Relaxed point defects in CdCa3O8 (P2)

Each is one defect in a periodic cell, named by the atoms that it adds and removes. Nearby atoms may have rearranged, and its site needn't be the most stable one. Unless it was free, the lattice is the bulk crystal's, which may come from another functional.

O in place of one Cd atom (Ca18Cd5O49, charge +1, atomic moments summing to 2.6 μB), loosely relaxed in r2SCAN:
72
Lattice="6.7235 -7.2718 0.0518 3.2364 7.2718 -6.1391 3.4871 7.2718 6.191" pbc="T T T"
O 7.648 2.264 -5.044
O 4.453 7.727 -5.027
O 7.259 -0.534 -4.128
O 7.136 3.122 -4.02
O 3.839 4.916 -3.984
O 7.133 6.751 -3.966
O 3.857 8.45 -3.983
Ca 5.006 3.08 -3.064
Ca 8.372 -2.363 -3.05
Ca 8.372 1.256 -3.039
Ca 8.367 4.912 -3.014
Ca 5.015 10.296 -2.951
Ca 5.013 6.637 -2.927
O 6.221 -2.309 -2.32
O 6.214 1.268 -2.16
O 2.884 3.102 -2.127
O 9.556 3.093 -2.027
O 6.24 4.891 -2
O 9.594 6.702 -2.023
O 6.17 8.517 -2.024
O 9.489 -0.611 -1.906
O 5.318 -2.518 -1.189
O 2.258 2.306 -1.064
O 5.518 0.633 -0.997
O 5.53 4.09 -0.954
O 8.89 2.308 -0.935
O 8.915 5.922 -0.935
O 5.529 7.758 -0.904
O 8.881 9.559 -0.885
O 5.554 11.399 -0.945
O 8.783 -1.384 -0.822
Ca 3.412 -3.125 -0.002
Cd 6.633 -1.068 0.024
Ca 3.333 0.508 0.02
Cd 6.735 2.438 0.038
Ca 3.397 4.094 -0.04
Ca 10.069 0.496 0.091
Ca 10.092 4.116 0.089
Cd 6.739 6.062 0.077
Ca 10.084 7.742 0.06
Cd 6.749 9.714 0.092
Cd 6.763 13.317 0.057
O 6.618 -3.976 0.466
O 7.707 -3.471 0.947
O 4.571 2.29 1.028
O 7.911 4.124 1.05
O 4.541 5.922 0.994
O 11.37 5.92 0.977
O 4.582 9.557 0.984
O 7.944 11.46 1.045
O 4.55 -1.28 1.067
O 7.867 0.585 1.058
O 7.949 7.735 1.051
O 7.386 -2.381 1.985
O 3.864 3.095 2.083
O 10.659 3.075 2.138
O 7.24 4.911 2.144
O 3.908 6.728 2.092
O 7.282 8.558 2.117
O 7.344 1.283 2.276
Ca 8.483 -0.608 3.049
Ca 5.11 1.282 3.141
Ca 5.091 4.904 3.12
Ca 5.123 8.559 3.104
Ca 8.473 3.169 3.174
Ca 8.448 6.724 3.151
O 2.901 4.905 4.047
O 6.242 6.743 4.135
O 9.622 1.279 4.194
O 6.282 3.094 4.161
O 9.037 0.5 5.156
O 5.623 5.942 5.24

O in place of one Cd atom (Ca18Cd5O49, charge -1, atomic moments summing to 0.9 μB), loosely relaxed in r2SCAN:
72
Lattice="6.7235 -7.2718 0.0518 3.2364 7.2718 -6.1391 3.4871 7.2718 6.191" pbc="T T T"
O 4.48 7.695 -5.079
O 6.743 2.192 -4.627
O 10.512 1.21 -3.99
O 7.175 6.754 -4.001
O 7.247 3.347 -3.894
O 3.865 4.865 -3.912
Ca 8.405 -2.341 -3.062
Ca 8.372 1.345 -3.113
Ca 5.088 3.053 -3.11
Ca 4.968 10.297 -3.13
Ca 4.976 6.736 -3.022
Ca 8.326 4.988 -2.915
O 6.166 -2.373 -2.292
O 6.209 1.177 -2.144
O 2.876 3.07 -2.072
O 6.195 8.531 -2.133
O 9.52 -0.508 -2.022
O 9.515 3.086 -1.968
O 9.479 6.766 -1.912
O 6.158 5.037 -1.819
O 5.523 -2.568 -0.987
O 2.208 2.309 -1.02
O 5.468 4.009 -0.983
O 8.873 9.609 -0.958
O 5.503 11.294 -1.048
O 8.859 -1.318 -0.944
O 5.599 0.513 -0.944
O 8.86 2.259 -0.903
O 5.532 7.916 -0.941
O 8.885 5.939 -0.807
O 5.482 -3.942 -0.646
Ca 3.351 0.478 0.019
Cd 6.733 2.426 0.019
Ca 3.32 4.109 0.015
Cd 6.739 9.751 0.048
Cd 6.786 13.42 -0.026
Ca 3.374 -3.19 0.078
Ca 10.096 0.493 0.059
Ca 10.104 4.097 0.081
Cd 6.695 6.153 0.084
Ca 10.13 7.778 0.05
Cd 6.819 -1.061 0.169
O 4.565 5.908 0.946
O 4.628 -1.268 1.04
O 4.597 2.255 0.976
O 11.409 5.861 0.96
O 7.923 7.796 1.013
O 4.583 9.561 1.014
O 7.872 11.547 1.005
O 7.946 0.667 1.116
O 7.971 3.962 1.129
O 8.227 -2.438 1.346
O 3.937 3.082 2.041
O 7.278 4.937 2.031
O 10.754 6.689 2.03
O 3.99 6.732 2.062
O 7.277 8.582 2.117
O 10.693 3.095 2.173
O 7.176 -2.485 2.384
O 7.269 1.147 2.351
Ca 8.483 -0.735 3.06
Ca 5.096 1.306 3.121
Ca 5.139 4.912 3.079
Ca 8.496 6.747 3.053
Ca 5.131 8.557 3.132
Ca 8.505 2.932 3.204
O 9.698 1.055 4.022
O 6.286 3.144 4.095
O 3.011 4.873 4.115
O 6.352 6.74 4.095
O 9.002 0.469 5.098
O 5.718 5.924 5.186

O in place of one Cd atom (Ca18Cd5O49, charge -3, atomic moments summing to 0.9 μB), loosely relaxed in r2SCAN:
72
Lattice="6.7235 -7.2718 0.0518 3.2364 7.2718 -6.1391 3.4871 7.2718 6.191" pbc="T T T"
O 4.499 7.708 -5.064
O 6.512 2.214 -4.512
O 10.519 1.235 -3.978
O 7.173 3.347 -3.853
O 3.855 4.898 -3.886
Ca 4.976 10.323 -3.154
Ca 8.33 -2.266 -3.056
Ca 8.36 1.413 -3.128
Ca 5.009 3.068 -3.007
Ca 8.325 5.022 -2.969
Ca 4.984 6.764 -3.019
O 6.242 -2.213 -2.198
O 6.208 1.213 -2.102
O 2.859 3.134 -2.101
O 6.214 8.556 -2.148
O 9.543 -0.44 -2.046
O 9.512 3.129 -1.981
O 9.471 6.827 -1.981
O 6.169 5.073 -1.798
O 5.527 11.301 -1.074
O 2.23 2.313 -1.003
O 5.548 7.941 -0.95
O 8.857 9.647 -1.012
O 8.966 -1.286 -0.948
O 5.573 0.57 -0.903
O 8.881 2.292 -0.905
O 5.527 4.03 -0.92
O 8.934 5.998 -0.846
O 5.221 -4.779 -0.199
Cd 6.715 -1.368 -0.198
O 5.477 -3.454 -0.096
Ca 10.259 7.917 -0.053
Cd 6.793 13.462 -0.07
Ca 3.362 0.501 -0.004
Ca 3.325 4.113 -0.001
Ca 3.251 -3.194 0.123
Ca 10.074 0.51 0.065
Cd 6.771 2.405 0.091
Ca 10.122 4.146 0.054
Cd 6.756 6.177 0.086
Cd 6.74 9.757 0.073
O 4.61 5.922 0.932
O 11.443 5.876 0.933
O 4.556 -1.311 1.017
O 7.866 0.476 0.998
O 4.591 2.289 0.968
O 7.96 7.826 0.999
O 4.578 9.584 0.994
O 7.797 11.613 0.995
O 8.029 4.029 1.142
O 8.191 -2.487 1.292
O 10.855 6.851 1.907
O 4.008 6.755 2.036
O 3.937 -0.482 2.111
O 3.949 3.111 2.051
O 10.705 3.148 2.141
O 7.312 4.971 2.061
O 7.269 8.587 2.108
O 7.297 1.273 2.158
O 7.168 -2.491 2.353
Ca 8.457 -0.682 2.937
Ca 5.14 1.331 3.072
Ca 5.15 4.941 3.058
Ca 8.601 6.743 3.064
Ca 5.107 8.611 3.163
Ca 8.64 3.145 3.355
O 9.668 1.101 3.912
O 3.009 4.814 4.014
O 6.348 3.177 4.081
O 6.36 6.758 4.069
O 9.009 0.256 4.929
O 5.706 5.945 5.156
